Relaxed structures: R-3m RbLaS2(0001) on I4/mmm BaO2(110)

8 cells of RbLaS2(0001) on 7 of BaO2(110), with [1-210] along [3-3-1]; the film is strained by +2.1% and −2.1% in the plane and +0.1% along its normal. The learned potential PET-MAD placed the film on the substrate, for up to three pairs of terminations. DFT then relaxed up to 6 Å on each side of the interface, with the rest of the substrate held and the rest of the film rigid, and the same atoms of each slab alone.

The interface (49 Ba, 24 La, 98 O, 24 Rb and 48 S atoms), relaxed in r2SCAN+rVV10:
243
Lattice="2.2947 8.4255 0 -14.0231 4.2127 0 0 0 56" pbc="T T F"
O -2.091 1.648 7.617
O -7.591 2.562 7.619
O -3.257 2.562 7.619
Ba -9.688 4.209 7.61
Ba -5.354 4.209 7.61
Ba -1.019 4.209 7.61
O -11.78 5.86 7.617
O -7.446 5.86 7.617
O -3.111 5.86 7.617
O 1.223 5.861 7.617
O -12.945 6.774 7.619
O -8.611 6.774 7.619
O -4.277 6.774 7.619
O 0.058 6.774 7.619
Ba -10.708 8.422 7.61
Ba -6.373 8.422 7.61
Ba -2.039 8.422 7.61
O -8.466 10.073 7.617
O -4.131 10.073 7.617
O -9.631 10.987 7.619
Ba -11.728 12.635 7.61
O -0.583 0.458 10.226
O -9.105 3.755 10.221
O -4.77 3.755 10.221
O -0.436 3.755 10.221
O -10.272 4.671 10.226
O -5.938 4.671 10.226
O -1.603 4.671 10.226
O -10.124 7.967 10.221
O -5.79 7.967 10.221
O -1.456 7.967 10.221
O -11.292 8.884 10.226
O -6.957 8.884 10.226
O -2.623 8.884 10.226
O -11.144 12.18 10.221
Ba -2.678 2.102 10.254
Ba -12.366 6.315 10.254
Ba -8.032 6.315 10.254
Ba -3.697 6.315 10.254
Ba 0.637 6.315 10.254
Ba -9.052 10.528 10.254
Ba -4.717 10.528 10.254
Ba 0 0 12.938
O -2.092 1.646 12.938
O -7.597 2.567 12.938
O -3.263 2.567 12.938
Ba -9.689 4.213 12.938
Ba -5.354 4.213 12.938
Ba -1.02 4.213 12.938
O -11.78 5.858 12.938
O -7.446 5.858 12.938
O -3.111 5.858 12.938
O 1.223 5.859 12.938
O -12.951 6.78 12.938
O -8.617 6.78 12.938
O -4.282 6.78 12.938
O 0.052 6.78 12.938
Ba -10.709 8.425 12.938
Ba -6.374 8.425 12.938
Ba -2.04 8.425 12.938
O -8.466 10.071 12.938
O -4.131 10.071 12.938
O -9.637 10.992 12.938
O -0.586 0.461 15.618
Ba -7.012 2.106 15.618
Ba -2.677 2.106 15.618
O -9.103 3.752 15.618
O -4.769 3.752 15.618
O -0.434 3.752 15.618
O -10.274 4.673 15.618
O -5.94 4.673 15.618
O -1.605 4.673 15.618
Ba -12.366 6.319 15.618
Ba -8.031 6.319 15.618
Ba -3.697 6.319 15.618
Ba 0.637 6.319 15.618
O -10.123 7.965 15.618
O -5.789 7.965 15.618
O -1.454 7.965 15.618
O -11.294 8.886 15.618
O -6.96 8.886 15.618
O -2.625 8.886 15.618
Ba -9.051 10.532 15.618
O -11.143 12.178 15.618
Ba 0 0 18.298
O -2.092 1.646 18.298
O -7.597 2.567 18.298
O -3.263 2.567 18.298
Ba -9.689 4.213 18.298
Ba -5.354 4.213 18.298
Ba -1.02 4.213 18.298
O -11.78 5.858 18.298
O -7.446 5.858 18.298
O -3.111 5.858 18.298
O 1.223 5.859 18.298
O -12.951 6.78 18.298
O -8.617 6.78 18.298
O -4.282 6.78 18.298
O 0.052 6.78 18.298
Ba -10.709 8.425 18.298
Ba -6.374 8.425 18.298
Ba -2.04 8.425 18.298
O -8.466 10.071 18.298
O -4.131 10.071 18.298
O -9.637 10.992 18.298
Ba -2.653 2.097 20.948
Ba -9.04 10.562 20.947
O -0.57 0.459 21.005
Ba -7.001 2.144 20.985
O -9.097 3.756 21.037
O -4.755 3.766 21.007
O -0.421 3.758 20.989
O -10.252 4.679 21.045
O -5.918 4.681 21.013
O -1.587 4.668 21
Ba -12.36 6.3 21.027
Ba -8.034 6.308 20.987
Ba -3.689 6.325 20.985
Ba 0.665 6.325 21.014
O -10.109 7.973 20.999
O -5.772 7.981 20.974
O -1.453 7.967 20.969
O -11.278 8.878 20.998
O -6.94 8.889 20.994
O -2.612 8.888 20.976
O -11.141 12.18 21.064
O -2.077 1.64 23.528
O -7.41 5.848 23.531
O -8.433 10.08 23.523
O -4.087 10.073 23.536
O -9.593 10.999 23.53
O -3.248 2.542 23.561
Ba -1.052 4.132 23.599
O -3.055 5.91 23.612
O -12.957 6.759 23.625
O -4.247 6.793 23.636
O 0.088 6.806 23.607
Ba -10.609 8.504 23.596
Ba -6.355 8.45 23.571
Ba -1.986 8.454 23.563
Ba -9.712 4.164 23.733
Ba -5.241 4.225 23.664
O 1.18 5.807 23.705
O -11.745 5.912 23.716
O -8.562 6.771 23.694
O -7.526 2.562 23.759
Ba -11.706 12.615 23.796
Rb -7.465 6.111 26.29
Rb -0.933 6.428 26.321
Rb -12.198 7.249 26.345
Rb -4.168 9.784 26.341
S -1.654 8.867 28.141
S -2.73 4.674 28.218
S 1.33 5.648 28.227
S -8.588 10.998 28.222
S 0.125 1.457 28.256
S -6.844 3.714 28.28
S -9.755 6.764 28.268
S -5.727 7.835 28.262
La -4.455 2.908 29.702
La -11.502 4.945 29.726
La 0.742 8.136 29.733
La -10.314 9.233 29.709
La -0.413 3.902 29.799
La -3.349 7.091 29.75
La -6.301 10.3 29.758
La -7.423 6.076 29.927
S -3.9 9.556 31.247
S -2.157 2.131 31.28
S -9.157 4.278 31.336
S -5.039 5.315 31.311
S -0.994 6.378 31.279
S -12.054 7.428 31.271
S -7.992 8.526 31.332
S -10.949 11.636 31.274
Rb 0.228 1.44 33.566
Rb -6.784 3.546 33.566
Rb -2.704 4.599 33.566
Rb 1.375 5.652 33.566
Rb -9.716 6.705 33.566
Rb -5.636 7.759 33.566
Rb -1.557 8.812 33.566
Rb -8.568 10.918 33.566
S -4.454 2.85 35.844
S -0.374 3.904 35.844
S -11.465 4.957 35.844
S -7.386 6.01 35.844
S -3.306 7.063 35.844
S 0.773 8.116 35.844
S -10.318 9.17 35.844
S -6.238 10.223 35.844
La -2.109 2.141 37.371
La -9.121 4.247 37.371
La -5.041 5.3 37.371
La -0.962 6.354 37.371
La -12.053 7.407 37.371
La -7.974 8.46 37.371
La -3.894 9.513 37.371
La -10.906 11.62 37.371
S 0.234 1.431 38.903
S -6.777 3.537 38.903
S -2.698 4.59 38.903
S 1.382 5.644 38.903
S -9.709 6.697 38.903
S -5.63 7.75 38.903
S -1.55 8.803 38.903
S -8.562 10.91 38.903
Rb -4.446 2.844 41.178
Rb -0.367 3.897 41.178
Rb -11.458 4.95 41.178
Rb -7.378 6.003 41.178
Rb -3.299 7.056 41.178
Rb 0.78 8.11 41.178
Rb -10.311 9.163 41.178
Rb -6.231 10.216 41.178
S -2.076 2.139 43.417
S -9.128 4.206 43.412
S -5.008 5.299 43.417
S -0.969 6.313 43.412
S -12.06 7.366 43.412
S -7.94 8.458 43.417
S -3.901 9.472 43.412
S -10.872 11.618 43.417
La -6.744 3.522 44.9
La 1.415 5.628 44.9
La -9.676 6.681 44.9
La -1.517 8.788 44.9
La 0.238 1.385 44.984
La -2.694 4.545 44.984
La -5.626 7.704 44.984
La -8.558 10.864 44.984
S -4.424 2.771 46.434
S -7.356 5.931 46.434
S 0.802 8.037 46.434
S -10.288 9.09 46.434
S -0.306 3.873 46.493
S -11.397 4.926 46.493
S -3.238 7.033 46.493
S -6.17 10.192 46.493
Rb -9.035 4.191 48.445
Rb -0.876 6.297 48.445
Rb -11.967 7.35 48.445
Rb -3.808 9.457 48.445

The strained slab of R-3m RbLaS2(0001) alone (24 La, 24 Rb and 48 S atoms), relaxed in r2SCAN+rVV10:
96
Lattice="2.2947 8.4255 0 -14.0231 4.2127 0 0 0 35.84" pbc="T T F"
Rb -9.16 4.323 6.849
Rb -1.001 6.43 6.849
Rb -12.091 7.483 6.849
Rb -3.933 9.59 6.849
S 0.267 1.555 8.843
S -6.789 3.599 8.757
S -2.665 4.715 8.843
S 1.37 5.705 8.756
S -9.721 6.758 8.756
S -5.597 7.874 8.843
S -1.563 8.864 8.756
S -8.529 11.034 8.843
La -4.393 2.925 10.274
La -7.325 6.084 10.274
La 0.834 8.191 10.274
La -10.257 9.244 10.274
La -0.348 3.951 10.372
La -11.439 5.004 10.373
La -3.28 7.11 10.373
La -6.212 10.27 10.373
S -2.083 2.162 11.838
S -5.016 5.321 11.838
S -7.948 8.481 11.838
S -10.88 11.64 11.838
S -9.047 4.321 11.856
S -0.888 6.427 11.856
S -11.979 7.48 11.856
S -3.82 9.587 11.856
Rb 0.295 1.461 14.113
Rb -6.716 3.568 14.113
Rb -2.637 4.621 14.113
Rb 1.443 5.674 14.113
Rb -9.648 6.727 14.113
Rb -5.569 7.78 14.113
Rb -1.49 8.834 14.113
Rb -8.501 10.94 14.113
S -4.386 2.872 16.392
S -0.307 3.926 16.392
S -11.398 4.979 16.392
S -7.319 6.032 16.392
S -3.239 7.085 16.392
S 0.84 8.138 16.392
S -10.251 9.191 16.392
S -6.171 10.245 16.392
La -2.042 2.163 17.919
La -9.054 4.269 17.919
La -4.974 5.322 17.919
La -0.895 6.376 17.919
La -11.986 7.429 17.919
La -7.906 8.482 17.919
La -3.827 9.535 17.919
La -10.838 11.642 17.919
S 0.302 1.453 19.451
S -6.71 3.559 19.451
S -2.63 4.612 19.451
S 1.449 5.666 19.451
S -9.642 6.719 19.451
S -5.562 7.772 19.451
S -1.483 8.825 19.451
S -8.494 10.931 19.451
Rb -4.379 2.866 21.726
Rb -0.3 3.919 21.726
Rb -11.391 4.972 21.726
Rb -7.311 6.025 21.726
Rb -3.232 7.078 21.726
Rb 0.848 8.132 21.726
Rb -10.243 9.185 21.726
Rb -6.164 10.238 21.726
S -2.008 2.161 23.965
S -9.061 4.228 23.96
S -4.94 5.321 23.965
S -0.902 6.334 23.96
S -11.993 7.388 23.96
S -7.872 8.48 23.965
S -3.834 9.494 23.96
S -10.804 11.64 23.965
La -6.677 3.544 25.447
La 1.482 5.65 25.447
La -9.609 6.703 25.447
La -1.45 8.81 25.447
La 0.306 1.407 25.532
La -2.627 4.567 25.532
La -5.559 7.726 25.532
La -8.491 10.886 25.532
S -4.357 2.793 26.982
S -0.239 3.895 27.041
S -11.329 4.948 27.041
S -7.289 5.953 26.982
S -3.171 7.055 27.041
S 0.87 8.059 26.982
S -10.221 9.112 26.982
S -6.103 10.214 27.041
Rb -8.968 4.213 28.992
Rb -0.809 6.319 28.992
Rb -11.9 7.372 28.992
Rb -3.741 9.479 28.992
